Relaxed surfaces of Co2Zn (P21/m)

Miller indices refer to the conventional cell with roughly a = 4.3 Å, b = 2.6 Å, c = 6.2 Å, beta = 87.7°. A slab's termination, or an adsorbate's site, needn't be the most stable one. Unless it was free, the lattice is the bulk crystal's, which may come from another functional.

A (001) slab (8 Co and 4 Zn atoms, net moment 12.7 μB), relaxed in RPBE:
12
Lattice="2.6047 0 0 0 4.4402 0 0 0 24.5205" pbc="T T F"
Zn 1.953 4.081 6.852
Co 0.651 1.872 7.156
Co 1.953 1.159 9.063
Co 0.651 3.306 9.129
Zn 0.651 0.415 11.155
Co 1.953 2.608 11.193
Co 0.651 1.956 13.328
Zn 1.953 4.149 13.365
Co 1.953 1.258 15.392
Co 0.651 3.405 15.457
Co 1.953 2.692 17.365
Zn 0.651 0.483 17.668

A (001) slab with O added as an adsorbate (32 Co, 1 O and 16 Zn atoms, net moment 50.4 μB), relaxed in RPBE with the first 24 atoms held:
49
Lattice="5.2093 4.4402 0 -5.2093 4.4402 0 0 0 24.5205" pbc="T T F"
Zn -3.256 4.081 5.602
Zn -0.651 4.081 5.602
Zn 1.953 4.081 5.602
Zn 4.558 4.081 5.602
Co -1.953 1.872 5.906
Co 0.651 1.872 5.906
Co -1.953 6.312 5.906
Co 0.651 6.312 5.906
Co -0.651 1.159 7.813
Co -3.256 5.599 7.813
Co -0.651 5.599 7.813
Co 1.953 5.599 7.813
Co -1.953 3.306 7.879
Co 0.651 3.306 7.879
Co 3.256 3.306 7.879
Co 0.651 7.747 7.879
Co -0.651 2.608 9.943
Co 1.953 2.608 9.943
Zn -4.558 4.856 9.905
Zn -1.953 4.856 9.905
Zn 0.651 4.856 9.905
Zn 3.256 4.856 9.905
Co -0.651 7.049 9.943
Co 1.953 7.049 9.943
Co 0.651 1.95 12.088
Co -1.94 1.957 12.073
Zn -3.251 4.146 12.128
Zn -0.644 4.149 12.107
Zn 1.946 4.149 12.107
Zn 4.553 4.146 12.128
Co -1.967 6.398 12.073
Co 0.651 6.41 12.072
Co -0.654 5.716 14.096
Co 1.956 5.716 14.096
Co -0.643 1.273 14.16
Co -1.919 3.411 14.198
Co 0.651 3.41 14.229
Co 3.221 3.411 14.198
Co -3.264 5.713 14.16
Co 0.651 7.876 14.222
Co -0.713 7.139 16.089
Co 2.015 7.139 16.089
Co -0.676 2.681 16.226
Co 1.978 2.681 16.226
Zn -1.909 4.907 16.339
Zn 3.212 4.907 16.339
Zn 0.651 5.02 16.326
Zn -4.558 4.771 16.523
O 0.651 2.155 17.417

A (001) slab with O added as an adsorbate (32 Co, 1 O and 16 Zn atoms, net moment 50.2 μB), relaxed in RPBE with the first 24 atoms held:
49
Lattice="5.2093 4.4402 0 -5.2093 4.4402 0 0 0 24.5205" pbc="T T F"
Zn -3.256 4.081 5.602
Zn -0.651 4.081 5.602
Zn 1.953 4.081 5.602
Zn 4.558 4.081 5.602
Co -1.953 1.872 5.906
Co 0.651 1.872 5.906
Co -1.953 6.312 5.906
Co 0.651 6.312 5.906
Co -0.651 1.159 7.813
Co -3.256 5.599 7.813
Co -0.651 5.599 7.813
Co 1.953 5.599 7.813
Co -1.953 3.306 7.879
Co 0.651 3.306 7.879
Co 3.256 3.306 7.879
Co 0.651 7.747 7.879
Co -0.651 2.608 9.943
Co 1.953 2.608 9.943
Zn -4.558 4.856 9.905
Zn -1.953 4.856 9.905
Zn 0.651 4.856 9.905
Zn 3.256 4.856 9.905
Co -0.651 7.049 9.943
Co 1.953 7.049 9.943
Co 0.657 1.948 12.075
Co -1.953 1.953 12.08
Zn -3.253 4.142 12.115
Zn -0.654 4.142 12.115
Zn 1.948 4.146 12.116
Zn 4.563 4.146 12.116
Co -1.953 6.4 12.072
Co 0.646 6.388 12.075
Co -0.657 1.278 14.128
Co -3.239 5.688 14.139
Co -0.668 5.688 14.139
Co 1.959 5.718 14.128
Co -1.953 3.421 14.217
Co 0.631 3.398 14.206
Co 3.256 3.409 14.184
Co 0.671 7.838 14.206
Co 1.93 2.715 16.093
Co -0.628 7.156 16.093
Co -0.634 2.702 16.194
Co 1.936 7.142 16.194
Zn 3.256 4.876 16.347
Zn -4.58 4.956 16.331
Zn 0.673 4.956 16.331
Zn -1.953 5.085 16.532
O -1.953 3.275 17.388
